Relaxed surfaces of CsBa4Si5 (Pmmn)

Miller indices refer to the conventional cell with roughly a = 5.0 Å, b = 4.1 Å, c = 68.8 Å. A slab's termination, or an adsorbate's site, needn't be the most stable one. Unless it was free, the lattice is the bulk crystal's, which may come from another functional.

A (001) slab with Ba22Si30 beyond the crystal's formula (Ba62Cs10Si80, net moment 2.4 μB), relaxed in r2SCAN+rVV10:
152
Lattice="4.1004 0 0 0 10.0908 0 0 0 133.3165" pbc="T T F"
Cs 3.075 3.784 7.679
Ba 3.075 8.829 8.232
Si 1.025 1.145 9.365
Si 1.025 6.422 9.365
Si 3.075 1.173 10.605
Si 3.075 6.394 10.605
Ba 1.025 3.783 11.697
Ba 1.025 8.829 11.851
Si 3.075 1.306 12.986
Si 3.075 6.261 12.986
Si 1.025 1.281 14.284
Si 1.025 6.285 14.284
Ba 3.075 3.783 15.291
Ba 3.075 8.829 15.297
Ba 1.025 1.265 17.866
Ba 1.025 6.302 17.866
Si 3.075 8.829 18.849
Si 3.075 3.783 18.861
Si 1.025 3.783 20.249
Si 1.025 8.829 20.238
Ba 3.075 1.259 21.237
Ba 3.075 6.308 21.237
Ba 1.025 3.783 23.808
Ba 1.025 8.829 23.806
Si 3.075 1.26 24.823
Si 3.075 6.307 24.823
Si 1.025 1.26 26.107
Si 1.025 6.307 26.107
Ba 3.075 3.783 27.315
Ba 3.075 8.829 27.315
Si 1.025 1.261 28.521
Si 1.025 6.306 28.521
Si 3.075 1.261 29.804
Si 3.075 6.306 29.804
Ba 1.025 3.783 30.829
Ba 1.025 8.829 30.829
Ba 3.075 1.261 33.343
Ba 3.075 6.306 33.343
Si 1.025 3.783 34.368
Si 1.025 8.829 34.368
Si 3.075 3.783 35.651
Si 3.075 8.829 35.651
Ba 1.025 1.261 36.858
Ba 1.025 6.306 36.858
Si 3.075 3.783 38.066
Si 3.075 8.829 38.066
Si 1.025 3.783 39.35
Si 1.025 8.829 39.35
Ba 3.075 1.261 40.365
Ba 3.075 6.306 40.365
Ba 1.025 3.784 42.936
Ba 1.025 8.829 42.936
Si 3.075 1.261 43.929
Si 3.075 6.306 43.929
Si 1.025 1.261 45.317
Si 1.025 6.306 45.317
Ba 3.075 3.784 46.306
Ba 3.075 8.829 46.306
Ba 1.025 1.261 48.884
Ba 1.025 6.306 48.884
Si 3.075 3.784 49.895
Si 3.075 8.829 49.895
Si 1.025 3.784 51.184
Si 1.025 8.829 51.184
Ba 3.075 1.261 52.4
Ba 3.075 6.306 52.4
Si 1.025 3.784 53.586
Si 1.025 8.829 53.586
Si 3.075 3.784 54.86
Si 3.075 8.829 54.86
Ba 1.025 1.261 55.952
Ba 1.025 6.306 55.952
Cs 3.075 3.784 59.807
Cs 3.075 8.829 59.807
Cs 1.025 1.261 64.356
Cs 1.025 6.307 64.356
Cs 3.075 3.784 68.96
Cs 3.075 8.829 68.96
Cs 1.025 1.262 73.51
Cs 1.025 6.307 73.51
Ba 3.075 3.784 77.364
Ba 3.075 8.83 77.364
Si 1.025 1.262 78.457
Si 1.025 6.307 78.456
Si 3.075 1.262 79.73
Si 3.075 6.307 79.73
Ba 1.025 3.784 80.916
Ba 1.025 8.83 80.916
Si 3.075 1.262 82.132
Si 3.075 6.307 82.132
Si 1.025 1.262 83.422
Si 1.025 6.307 83.422
Ba 3.075 3.784 84.432
Ba 3.075 8.83 84.432
Ba 1.025 1.262 87.011
Ba 1.025 6.307 87.011
Si 3.075 3.785 88
Si 3.075 8.83 88
Si 1.025 3.785 89.388
Si 1.025 8.83 89.388
Ba 3.075 1.262 90.381
Ba 3.075 6.307 90.381
Ba 1.025 3.785 92.951
Ba 1.025 8.83 92.951
Si 3.075 1.262 93.966
Si 3.075 6.307 93.966
Si 1.025 1.262 95.25
Si 1.025 6.307 95.25
Ba 3.075 3.785 96.459
Ba 3.075 8.83 96.459
Si 1.025 1.262 97.665
Si 1.025 6.307 97.665
Si 3.075 1.262 98.948
Si 3.075 6.307 98.948
Ba 1.025 3.785 99.973
Ba 1.025 8.83 99.973
Ba 3.075 1.262 102.487
Ba 3.075 6.307 102.487
Si 1.025 3.785 103.512
Si 1.025 8.83 103.512
Si 3.075 3.785 104.795
Si 3.075 8.83 104.795
Ba 1.025 1.262 106.001
Ba 1.025 6.307 106.002
Si 3.075 3.784 107.21
Si 3.075 8.831 107.21
Si 1.025 3.784 108.494
Si 1.025 8.831 108.494
Ba 3.075 1.262 109.51
Ba 3.075 6.307 109.508
Ba 1.025 3.783 112.08
Ba 1.025 8.832 112.08
Si 3.075 1.262 113.078
Si 3.075 6.307 113.067
Si 1.025 1.262 114.467
Si 1.025 6.307 114.455
Ba 3.075 3.789 115.45
Ba 3.075 8.826 115.45
Ba 1.025 1.262 118.02
Ba 1.025 6.307 118.026
Si 3.075 3.806 119.033
Si 3.075 8.809 119.033
Si 1.025 3.83 120.33
Si 1.025 8.785 120.33
Ba 3.075 1.262 121.465
Ba 3.075 6.308 121.62
Si 1.025 3.697 122.711
Si 1.025 8.918 122.711
Si 3.075 3.669 123.951
Si 3.075 8.946 123.951
Ba 1.025 1.262 125.085
Cs 1.025 6.307 125.638

A (001) slab with Ba24Si30 beyond the crystal's formula (Ba64Cs10Si80, net moment 1.8 μB), relaxed in r2SCAN+rVV10:
154
Lattice="6.5015 0 0 1.3293 6.3642 0 0 0 141.039" pbc="T T F"
Cs 1.625 0 8.28
Ba 4.876 0 12.029
Ba 2.29 3.182 12.03
Si 1.625 0 13.096
Si 5.541 3.182 13.124
Si 0.332 1.59 14.387
Si 4.248 4.774 14.387
Ba 3.584 1.592 15.574
Ba 0.996 4.772 15.574
Si 0.334 1.588 16.791
Si 4.246 4.776 16.791
Si 1.625 0 18.09
Si 5.541 3.182 18.083
Ba 4.876 0 19.096
Ba 2.29 3.182 19.096
Ba 1.625 0 21.67
Ba 5.541 3.182 21.669
Si 4.876 0 22.668
Si 2.29 3.182 22.668
Si 3.583 1.591 24.055
Si 0.997 4.773 24.055
Ba 0.332 1.591 25.052
Ba 4.248 4.773 25.052
Ba 3.583 1.591 27.626
Ba 0.997 4.773 27.626
Si 0.332 1.591 28.636
Si 4.248 4.773 28.636
Si 1.625 0 29.925
Si 5.541 3.182 29.925
Ba 4.876 0 31.134
Ba 2.29 3.182 31.134
Si 1.625 0 32.341
Si 5.541 3.182 32.341
Si 0.332 1.591 33.628
Si 4.248 4.773 33.628
Ba 3.583 1.591 34.649
Ba 0.997 4.773 34.649
Ba 0.332 1.591 37.166
Ba 4.248 4.773 37.166
Si 3.583 1.591 38.187
Si 0.997 4.773 38.187
Si 4.876 0 39.474
Si 2.29 3.182 39.474
Ba 1.625 0 40.681
Ba 5.541 3.182 40.681
Si 4.876 0 41.89
Si 2.29 3.182 41.89
Si 3.583 1.591 43.179
Si 0.997 4.773 43.179
Ba 0.332 1.591 44.189
Ba 4.248 4.773 44.189
Ba 3.583 1.591 46.762
Ba 0.997 4.773 46.762
Si 0.332 1.591 47.76
Si 4.248 4.773 47.76
Si 1.625 0 49.148
Si 5.541 3.182 49.148
Ba 4.876 0 50.144
Ba 2.29 3.182 50.144
Ba 1.625 0 52.72
Ba 5.541 3.182 52.72
Si 4.876 0 53.728
Si 2.29 3.182 53.728
Si 3.583 1.591 55.023
Si 0.997 4.773 55.023
Ba 0.332 1.591 56.24
Ba 4.248 4.773 56.24
Si 3.583 1.591 57.425
Si 0.997 4.773 57.425
Si 4.876 0 58.698
Si 2.29 3.182 58.698
Ba 1.625 0 59.793
Ba 5.541 3.182 59.793
Cs 4.876 0 63.661
Cs 2.29 3.182 63.661
Cs 1.625 0 68.228
Cs 5.541 3.182 68.229
Cs 4.876 0 72.811
Cs 2.29 3.182 72.811
Cs 1.625 0 77.378
Cs 5.541 3.182 77.378
Ba 4.876 0 81.246
Ba 2.29 3.182 81.246
Si 1.625 0 82.341
Si 5.541 3.182 82.341
Si 0.332 1.591 83.614
Si 4.248 4.773 83.614
Ba 3.583 1.591 84.799
Ba 0.997 4.773 84.799
Si 0.332 1.591 86.016
Si 4.248 4.773 86.016
Si 1.625 0 87.311
Si 5.541 3.182 87.311
Ba 4.876 0 88.319
Ba 2.29 3.182 88.319
Ba 1.625 0 90.895
Ba 5.541 3.182 90.895
Si 4.876 0 91.891
Si 2.29 3.182 91.891
Si 3.583 1.591 93.279
Si 0.997 4.773 93.279
Ba 0.332 1.591 94.277
Ba 4.248 4.773 94.277
Ba 3.583 1.591 96.85
Ba 0.997 4.773 96.85
Si 0.332 1.591 97.86
Si 4.248 4.773 97.86
Si 1.625 0 99.149
Si 5.541 3.182 99.149
Ba 4.876 0 100.358
Ba 2.29 3.182 100.358
Si 1.625 0 101.565
Si 5.541 3.182 101.565
Si 0.332 1.591 102.852
Si 4.248 4.773 102.852
Ba 3.583 1.591 103.873
Ba 0.997 4.773 103.873
Ba 0.332 1.591 106.39
Ba 4.248 4.773 106.39
Si 3.583 1.591 107.411
Si 0.997 4.773 107.411
Si 4.876 0 108.698
Si 2.29 3.182 108.698
Ba 1.625 0 109.905
Ba 5.541 3.182 109.905
Si 4.876 0 111.114
Si 2.29 3.182 111.114
Si 3.583 1.591 112.403
Si 0.997 4.773 112.403
Ba 0.332 1.591 113.413
Ba 4.248 4.773 113.413
Ba 3.583 1.591 115.987
Ba 0.997 4.773 115.987
Si 0.332 1.591 116.984
Si 4.248 4.773 116.984
Si 1.625 0 118.371
Si 5.541 3.182 118.371
Ba 4.876 0 119.369
Ba 2.29 3.182 119.37
Ba 1.625 0 121.943
Ba 5.541 3.182 121.943
Si 4.876 0 122.949
Si 2.29 3.182 122.956
Si 3.585 1.588 124.248
Si 7.497 4.776 124.248
Ba 0.333 1.592 125.465
Ba 4.247 4.772 125.465
Si 3.583 1.59 126.652
Si 0.997 4.774 126.652
Si 4.876 0 127.943
Si 2.29 3.182 127.915
Ba 1.625 0 129.01
Ba 5.541 3.182 129.009
Cs 4.876 0 132.759
